Relaxed structures: amorphous Hf85Al15 oxynitride with 22% N

A learned potential made each cell by melting and quenching, and DFT then relaxed it at 0 K.

A cell of the glass, with its volume free (Al6Hf31N14O50), relaxed in r2SCAN+rVV10:
101
Lattice="10.6833 0 0 0 10.6833 0 0 0 10.6833" pbc="T T T"
O 6.875 5.077 0.092
O 9.21 6.073 0.058
N 9.971 3.594 0.326
Hf 5.306 3.725 0.285
O 8.526 8.471 0.382
Hf 2.867 1.6 0.541
O 1.005 6.969 0.455
O 7.149 2.661 0.567
Hf 10.221 1.648 0.932
O 5.84 7.713 0.972
Hf 4.067 6.786 1.057
Hf 1.993 9.213 1.124
Hf 1.072 4.798 1.156
Al 7.003 0.98 1.424
Hf 8.411 4.499 1.367
N 3.615 10.52 1.412
O 1.141 0.553 1.583
N 4.449 2.407 1.635
Hf 9.813 7.326 1.67
O 8.656 0.834 1.958
N 1.888 3.042 2.007
O 6.123 10.019 2.031
O 5.218 4.905 2.112
O 2.766 5.567 2.165
O 7.726 6.41 2.229
O 0.498 8.669 2.337
O 3.196 8.078 2.403
N 10.28 5.444 2.467
Hf 6.89 8.199 2.759
Hf 4.657 0.633 3.015
O 6.432 1.558 3.032
O 10.166 2.437 3.046
Hf 3.637 3.854 2.979
O 8.864 8.48 3.208
N 7.987 3.866 3.279
Hf 1.272 1.843 3.722
Hf 8.251 1.771 3.93
Hf 6.528 5.153 3.879
N 5.528 7.13 3.924
Hf 3.233 7.089 4.137
Hf 9.884 4.405 4.243
Hf 10.67 9.307 4.158
O 3.364 2.151 4.264
O 1.566 0.003 4.573
O 9.57 0.275 4.582
O 2.834 5.215 4.728
O 4.49 10.32 4.741
O 5.169 3.913 4.778
O 1.689 8.194 4.8
O 0.926 3.362 4.991
O 7.19 0.857 5.425
O 8.966 2.991 5.53
N 7.527 5.883 5.622
N 10.474 5.723 5.708
Al 4.129 2.829 5.816
O 9.802 8.673 5.81
O 3.892 7.812 5.892
Hf 5.897 7.408 5.997
Hf 2.789 9.584 6.03
N 6.977 9.038 6.099
Al 5.757 10.601 6.087
Hf 1.6 4.937 6.315
Hf 8.605 10.325 6.373
O 4.972 1.573 6.712
Hf 9.329 6.975 6.747
Al 9.825 2.682 7.012
O 10.151 0.99 7.17
N 3.051 3.523 7.184
O 2.302 0.622 7.33
O 4.51 9.884 7.263
Hf 7.192 4.737 7.351
O 5.452 5.853 7.414
O 1.589 8.918 7.612
O 0.474 3.647 7.699
O 2.584 6.158 7.817
Al 3.966 0.735 7.937
O 7.446 0.477 8.019
N 8.635 3.412 8.231
O 9.482 9.374 8.177
O 10.676 6.599 8.33
Hf 4.039 4.886 8.376
N 8.119 6.155 8.363
Hf 0.67 10.629 8.438
Al 1.883 3.127 8.802
O 5.94 3.478 8.802
Hf 1.638 7.54 9.148
Hf 7.468 2.085 9.212
Hf 9.935 4.828 9.201
O 6.504 8.617 9.355
Hf 8.149 9.827 9.564
O 4.051 0.523 9.657
O 1.261 1.64 9.673
O 3.485 3.127 9.832
O 1.354 4.629 9.782
O 9.233 0.884 9.995
O 0.922 9.416 10.058
Hf 7.372 6.914 10.196
O 4.329 5.462 10.273
N 3.396 8.21 10.364
O 6.643 0.358 10.472
Hf 4.985 9.631 10.648

A cell of the glass, with its volume free (Al5Hf30N13O48), relaxed in r2SCAN+rVV10:
96
Lattice="10.6221 0 0 0 10.6221 0 0 0 10.6221" pbc="T T T"
N 1.377 6.151 0.148
O 4.772 8.957 0.278
Hf 8.445 1.697 0.413
Hf 6.75 4.663 0.626
Hf 9.901 5.471 0.709
O 4.623 5.818 0.88
O 9.653 7.608 0.913
O 9.415 10.582 1.038
Hf 2.83 4.897 1.111
O 1.99 8.908 1.056
Hf 4.917 1.861 1.387
O 7.185 8.476 1.479
O 6.703 0.833 1.615
O 3.843 0.055 1.842
O 8.177 5.574 1.85
O 3.44 3.135 1.994
O 0.692 4.532 2.068
Hf 5.663 9.501 2.188
N 8.884 2.344 2.337
O 5.989 3.617 2.442
Hf 8.625 7.448 2.787
Hf 2.654 9.268 2.917
O 4.456 8.099 3.034
Hf 9.752 0.431 3.143
O 3.076 5.328 3.284
O 5.116 1.608 3.504
Hf 10.073 3.621 3.519
N 10.248 6.587 3.517
Hf 7.242 2.364 3.595
Al 1.266 5.811 3.556
O 2.061 7.467 3.695
N 0.976 10.004 3.725
Hf 4.339 3.626 3.905
N 9.239 9.126 3.852
N 0.315 1.93 4.011
Al 3.963 6.771 4.147
O 6.103 9.876 4.138
O 7.276 7.369 4.334
Al 0.305 8.222 4.265
O 8.107 0.774 4.481
O 8.215 4.002 4.452
O 0.852 4.607 4.8
N 5.184 5.355 4.869
O 3.417 10.347 4.862
O 2.99 2.545 5.027
Hf 1.602 0.776 5.132
Hf 5.119 0.596 5.327
Hf 7.259 5.695 5.348
Hf 7.82 9.377 5.31
O 5.981 2.685 5.373
O 3.736 7.454 5.825
O 0.86 8.043 5.94
Hf 1.583 3.525 6.297
O 0.448 1.89 6.615
O 8.714 7.938 6.568
O 6.279 10.044 6.64
O 2.705 5.042 6.929
O 6.41 6.675 6.943
O 1.468 10.255 6.891
O 9.104 10.48 6.859
Hf 4.595 5.82 6.966
Al 6.263 2.851 7.088
O 8.348 5.131 7.121
Hf 2.678 8.416 7.221
Hf 10.327 8.937 7.363
O 5.266 1.461 7.567
O 2.702 2.264 7.632
O 7.903 2.542 7.578
O 5.201 4.03 7.81
Al 8.594 0.993 8.076
O 0.604 4.115 8.1
Hf 8.005 6.881 8.337
O 1.149 7.466 8.298
O 3.813 9.683 8.396
Hf 1.154 1.138 8.468
Hf 9.25 3.924 8.504
N 3.718 6.891 8.561
Hf 5.784 10.291 8.616
Hf 1.889 5.61 8.799
Hf 4.073 2.583 9.039
O 9.877 1.771 9.109
N 9.389 8.427 9.122
O 6.663 8.488 9.132
O 9.638 5.811 9.314
N 1.195 9.889 9.358
N 7.581 0.388 9.508
O 3.03 4.198 9.832
N 6.777 5.996 9.771
Hf 5.116 7.159 10.041
O 4.768 0.852 10.084
O 2.444 1.527 10.053
Hf 0.608 8.122 10.292
Hf 3.041 10.186 10.369
O 5.596 3.123 10.514
N 8.598 3.75 10.514
Hf 8.234 9.255 10.491

A cell of the glass, with its volume free (Al5Hf32N15O49), relaxed in r2SCAN+rVV10:
101
Lattice="10.8029 0 0 0 10.8029 0 0 0 10.8029" pbc="T T T"
Hf 8.175 4.448 0.17
O 9.786 6.089 0.191
O 6.526 8.467 0.433
N 9.523 2.723 0.523
O 7.602 0.341 0.628
O 5.043 1.789 0.64
Al 0.512 10.089 0.573
Hf 5.639 10.635 0.578
Hf 5.588 6.487 0.7
O 1.818 6.734 0.721
O 1.062 0.953 0.846
Hf 3.143 8.58 0.802
O 6.186 4.528 1.2
O 0.885 3.875 1.407
Hf 4.4 3.4 1.72
Hf 0.348 5.872 1.712
N 3.761 10.439 1.795
O 1.426 9.367 1.929
O 8.359 8.092 1.954
O 8.753 4.636 2.142
N 4.621 7.9 2.074
Al 6.612 8.36 2.326
Hf 2.168 0.709 2.546
Hf 10.073 3.071 2.636
N 3.581 5.07 2.606
N 6.33 10.11 2.822
O 3.008 2.464 2.871
N 6.523 6.567 3.057
O 5.855 2.857 3.159
Hf 7.005 4.611 3.219
N 10.738 7.207 3.236
Al 9.324 8.365 3.294
O 10.135 9.894 3.407
O 0.387 1.532 3.493
Hf 4.383 9.618 3.637
N 0.345 4.59 3.75
Hf 6.624 1.114 3.756
N 8.591 1.979 3.798
Hf 4.334 6.548 3.805
Hf 2.356 4.184 4.028
O 2.905 8.065 3.973
Hf 1.122 8.793 4.039
Al 9.833 0.616 4.238
O 2.372 10.566 4.373
O 4.788 0.6 4.626
N 8.387 4.89 4.784
O 5.584 5.083 4.912
Hf 10.191 5.948 4.927
O 8.622 7.897 4.864
N 5.384 8.159 5.047
N 3.026 5.696 5.327
Hf 6.986 6.626 5.347
O 3.15 3.073 5.566
O 7.005 1.379 5.735
Hf 8.349 2.997 5.774
O 0.509 7.853 5.766
O 9.624 10.575 5.802
Hf 3.484 1.176 6.053
O 10.138 2.486 6.366
Hf 4.498 4.403 6.657
O 0.275 5.499 6.744
Hf 2.046 6.775 6.784
O 6.89 3.862 6.873
O 8.332 6.516 6.944
Hf 9.033 8.629 6.878
Hf 5.137 8.418 6.987
O 1.862 0.552 7.141
O 5.715 6.448 7.132
O 4.55 10.49 7.227
O 4.703 2.301 7.324
N 7.116 9.206 7.298
Hf 6.625 0.378 7.447
Hf 10.564 0.79 7.368
O 3.133 8.366 7.448
O 3.014 5.324 7.899
O 10.602 9.584 7.869
O 8.453 0.947 8.046
Hf 7.027 5.293 8.294
Hf 10.359 5.686 8.59
O 5.198 4.432 8.692
Hf 3.01 10.362 8.741
O 9.479 7.571 8.767
O 8.858 4.46 8.907
O 1.181 7.035 8.86
O 6.065 0.734 9.34
O 10.572 1.392 9.281
Al 0.174 8.583 9.274
O 3.181 1.379 9.406
Hf 4.907 2.533 9.465
O 0.892 4.423 9.527
Hf 2.649 5.542 9.87
O 7.079 3.007 9.984
O 1.654 9.48 10.022
Hf 8.383 1.438 10.065
O 4.278 9.583 10.127
N 7.18 6.174 10.188
O 4.057 6.912 10.335
Hf 0.623 2.659 10.557
O 3.554 3.881 10.661
Hf 8.501 7.872 10.74
N 9.928 9.283 10.664

A cell of the glass, with its volume free (Al6Hf31N14O50), relaxed in r2SCAN+rVV10:
101
Lattice="10.7434 0 0 0 10.7434 0 0 0 10.7434" pbc="T T T"
Hf 3.471 5.924 0.006
Al 6.518 3.637 0.151
O 8.195 3.007 0.289
N 4.467 10.605 0.325
O 10.312 1.3 0.534
O 0.275 3.7 0.945
O 1.11 9.059 0.944
Hf 6.317 9.98 0.858
Hf 6.716 6.815 1.152
O 7.943 0.47 1.326
O 2.894 4.303 1.267
O 4.988 5.82 1.401
N 10.254 6.18 1.39
O 2.076 1.372 1.529
O 2.026 6.669 1.461
Hf 10.132 10.273 1.463
Hf 4.112 1.504 1.587
N 5.669 2.99 1.672
O 5.711 8.389 2.028
Hf 1.048 4.88 2.295
Al 1.917 8.2 2.31
O 9.022 9.117 2.749
N 5.608 0.306 2.78
Hf 7.102 1.83 2.832
Hf 4.302 4.383 2.765
O 7.741 6.588 2.83
O 0.515 10.741 3.101
Al 1.576 1.456 3.194
O 3.014 9.162 3.24
Hf 9.747 6.991 3.259
O 3.608 2.456 3.382
O 8.011 3.673 3.37
O 0.809 2.969 3.502
O 0.739 8.049 3.589
Hf 4.951 9.374 3.696
O 2.636 5.102 3.799
O 8.796 1.122 3.9
O 5.607 5.393 4.041
N 10.536 5.227 4.126
Hf 9.675 3.11 4.317
Al 6.803 6.722 4.316
O 2.201 0.838 4.75
N 6.116 2.203 4.775
N 6.402 8.366 4.809
Hf 1.34 9.685 4.84
Hf 8.692 9.878 4.765
O 9.221 7.883 5.105
Hf 4.24 1.505 5.157
Hf 6.841 4.115 5.151
Hf 1.502 4.803 5.429
O 7.76 5.914 5.565
N 4.521 10.183 5.667
O 10.381 10.163 5.753
O 3.075 2.996 5.988
N 8.422 3.022 5.958
O 0.326 3.244 6.133
O 2.182 8.312 6.088
N 7.495 10.385 6.424
Hf 7.047 1.558 6.673
Hf 6.045 8.923 6.664
O 3.002 5.348 6.767
O 0.53 6.171 6.754
Hf 9.32 6.743 6.771
Hf 1.598 1.825 7
O 5.904 4.393 6.951
Al 3.332 9.574 6.984
O 1.832 10.567 6.975
O 5.031 1.782 7.255
O 4.242 8.044 7.472
Hf 9.572 3.219 7.655
Hf 2.389 7.036 7.691
Hf 3.998 3.832 7.764
O 9.509 8.471 7.75
O 10.528 1.346 7.883
O 8.587 5.051 7.948
O 7.185 7.471 8.014
Hf 0.085 10.002 8.256
O 8.081 2.067 8.383
N 2.355 2.843 8.527
Hf 6.642 5.551 8.504
O 3.884 10.369 8.514
N 1.431 8.531 8.892
O 4.522 5.521 9.019
Hf 4.877 1.204 9.337
Al 8.541 8.295 9.336
O 5.682 3.19 9.382
O 10.487 3.65 9.388
O 1.783 5.977 9.543
O 1.406 0.364 9.69
O 9.577 6.786 9.71
O 6.688 0.355 9.788
N 9.482 9.843 9.983
Hf 8.61 1.131 10.143
Hf 2.815 9.685 10.153
O 3.572 2.181 10.517
Hf 1.388 2.28 10.456
N 7.223 5.342 10.502
Hf 0.616 7.324 10.486
O 3.602 7.881 10.579
O 7.229 8.321 10.635
Hf 9.434 4.754 10.706

A cell of the glass, with its volume free (Al6Hf31N14O50), relaxed in r2SCAN+rVV10:
101
Lattice="10.7933 0 0 0 10.7933 0 0 0 10.7933" pbc="T T T"
N 0.801 8.266 0.013
O 0.825 2.329 0.111
O 9.05 6.909 0.242
O 8.779 2.638 0.335
O 2.982 5.892 0.435
O 5.57 10.728 0.48
Hf 1.455 4.456 0.602
O 6.769 8.287 0.967
N 3.382 8.39 1.011
O 5.787 5.648 1.195
Hf 3.662 10.456 1.311
O 8.313 4.783 1.718
Hf 9.833 10.15 1.814
Al 9.195 3.159 1.911
O 0.616 6.07 1.872
O 3.143 1.566 2.04
Hf 4.102 6.649 1.962
Hf 1.388 8.189 2.04
N 1.222 10.404 2.044
Hf 1.109 1.686 2.13
O 0.105 3.647 2.198
O 9.8 1.338 2.344
Hf 9.405 6.455 2.26
O 2.503 4.119 2.544
O 5.533 2.928 2.748
N 10.113 8.33 2.712
Al 7.038 8.562 2.674
O 7.831 10.146 2.716
Hf 6.607 4.541 2.817
N 2.557 6.827 3.315
O 7.685 7.046 3.305
O 3.912 10.181 3.317
O 8.231 2.947 3.441
Hf 3.75 2.802 3.497
O 5.094 5.717 3.569
O 5.61 8.371 3.72
Hf 1.12 5.132 3.797
O 9.916 5.554 4.009
Hf 8.465 0.962 4.078
O 1.605 1.845 4.118
O 9.956 10.489 4.279
O 1.293 8.911 4.448
Al 10.31 8.824 4.485
Hf 2.237 10.743 4.567
O 7.176 4.89 4.76
O 4.225 1.257 4.94
Hf 5.238 10.015 4.895
Hf 6.147 6.644 5.05
O 0.344 3.819 5.226
O 3.521 3.872 5.221
Hf 9.036 4.018 5.175
Hf 2.779 7.62 5.164
O 6.959 0.301 5.303
N 9.194 1.877 5.822
N 1.42 6.246 5.909
O 9.77 7.961 5.916
N 3.59 9.48 5.912
N 4.308 6.598 6.132
O 6.404 8.546 6.205
Hf 0.483 2.12 6.319
N 1.49 0.373 6.404
Hf 4.302 2.404 6.643
Hf 2.917 5.075 6.81
O 6.316 2.405 6.933
O 8.688 4.419 7.014
O 6.87 6.254 7.047
Al 0.282 7.279 6.983
Hf 7.789 0.948 7.164
O 2.284 3.117 7.318
Hf 8.081 8.103 7.335
O 4.718 4.212 7.628
Hf 2.641 10.041 7.67
O 8.797 9.959 7.749
Hf 5.144 7.243 7.971
N 1.364 8.379 8.003
N 3.788 1.082 8.101
Hf 7.043 4.128 8.09
O 0.129 2.309 8.305
O 9.789 7.151 8.32
O 8.26 2.26 8.597
O 3.235 6.012 8.627
O 6.51 0.186 8.808
O 3.962 8.665 8.865
Hf 2.022 1.965 9.147
N 6.976 8.053 9.104
O 0.999 0.07 9.207
Hf 10.694 9.22 9.316
Al 4.323 4.507 9.428
O 5.577 5.804 9.376
O 8.118 5.121 9.519
Hf 5.086 1.276 9.724
O 5.618 3.196 9.736
Al 9.675 5.956 9.659
Hf 9.716 1.631 9.851
O 0.373 5.162 9.941
Hf 2.545 7.566 9.941
O 2.912 3.602 10.053
Hf 7.162 9.738 10.29
O 3.229 0.764 10.475
Hf 7.036 6.5 10.643
N 9.178 10.379 10.585

A cell of the glass, with its volume free (Al5Hf30N13O48), relaxed in r2SCAN+rVV10:
96
Lattice="10.5037 0 0 0 10.5037 0 0 0 10.5037" pbc="T T T"
O 5.921 3.052 0.195
O 8.88 3.093 0.259
N 7.546 8.183 0.313
O 4.523 9.321 0.262
O 1.14 2.203 0.403
O 5.1 6.421 0.356
O 3.542 4.022 0.923
O 8.002 5.641 1.026
Hf 0.774 7.001 0.953
O 2.492 0.254 1.102
O 2.59 7.789 1.127
N 0.565 5.026 1.251
O 9.974 0.636 1.508
Hf 6.463 1.609 1.639
Hf 8.868 9.38 1.567
Hf 6.552 6.912 1.702
Hf 9.295 4.205 1.919
Hf 3.522 9.311 2.151
N 10.199 7.998 2.291
Hf 1.271 1.345 2.402
Al 3.646 3.831 2.592
N 7.676 0.229 2.713
O 5.078 0.338 2.66
O 7.635 2.939 2.719
O 5.232 8.221 2.763
O 5.139 2.878 2.891
O 10.238 2.757 3.024
O 7.722 8.047 3.058
O 5.934 5.591 3.278
O 3.235 5.284 3.405
N 2.437 2.79 3.497
Al 9.205 7.141 3.543
O 2.653 0.118 3.635
O 8.798 5.365 3.633
O 0.21 0.181 3.776
O 2.852 7.98 3.776
Hf 9.013 1.375 3.886
Hf 6.447 9.563 3.924
Hf 4.084 1.529 4.212
Hf 4.419 6.769 4.18
Hf 6.531 3.858 4.301
O 0.654 6.088 4.653
Hf 1.946 4.452 4.881
O 7.779 2.415 5.201
O 8.083 10.162 5.212
O 5.342 0.185 5.269
O 4.934 3.121 5.349
O 8.969 7.44 5.303
Hf 1.432 0.132 5.435
O 5.687 7.988 5.484
Hf 1.815 7.546 5.561
Hf 9.239 5.426 5.74
O 0.027 3.91 5.783
N 3.411 6.146 5.835
O 10.256 1.312 5.877
O 2.885 1.48 5.936
O 7.126 5.163 5.852
Al 9.132 9.021 6.068
O 2.927 9.253 6.064
N 0.441 9.008 6.352
O 2.396 3.827 6.804
Hf 7.66 1.19 6.867
Hf 4.741 9.413 6.857
Hf 4.206 2.514 7.31
Hf 6.08 6.215 7.316
O 1.384 6.464 7.275
Hf 0.303 2.563 7.358
Al 2.938 5.461 7.52
N 6.23 2.344 7.731
O 9.207 5.708 7.72
O 8.885 9.738 7.678
O 6.438 10.165 7.684
O 4.611 4.738 7.806
O 3.998 0.498 8.049
O 4.673 7.68 8.045
N 8.961 2.142 8.211
O 7.322 7.615 8.175
Al 0.312 5.861 8.467
Hf 0.354 9.209 8.478
N 0.903 0.839 8.58
O 0.522 4.114 8.788
N 6.798 5.111 8.983
O 3.305 2.717 9.202
Hf 7.357 3.132 9.225
O 2.254 9.084 9.156
Hf 7.508 9.545 9.242
N 2.805 5.714 9.429
Hf 2.714 0.698 9.587
Hf 8.253 6.528 9.608
N 10.33 7.238 9.602
Hf 4.78 4.639 9.911
Hf 3.691 7.745 9.867
O 9.516 9.826 10.014
Hf 9.875 1.403 10.121
O 7.377 0.78 10.416
Hf 1.792 4.082 10.402
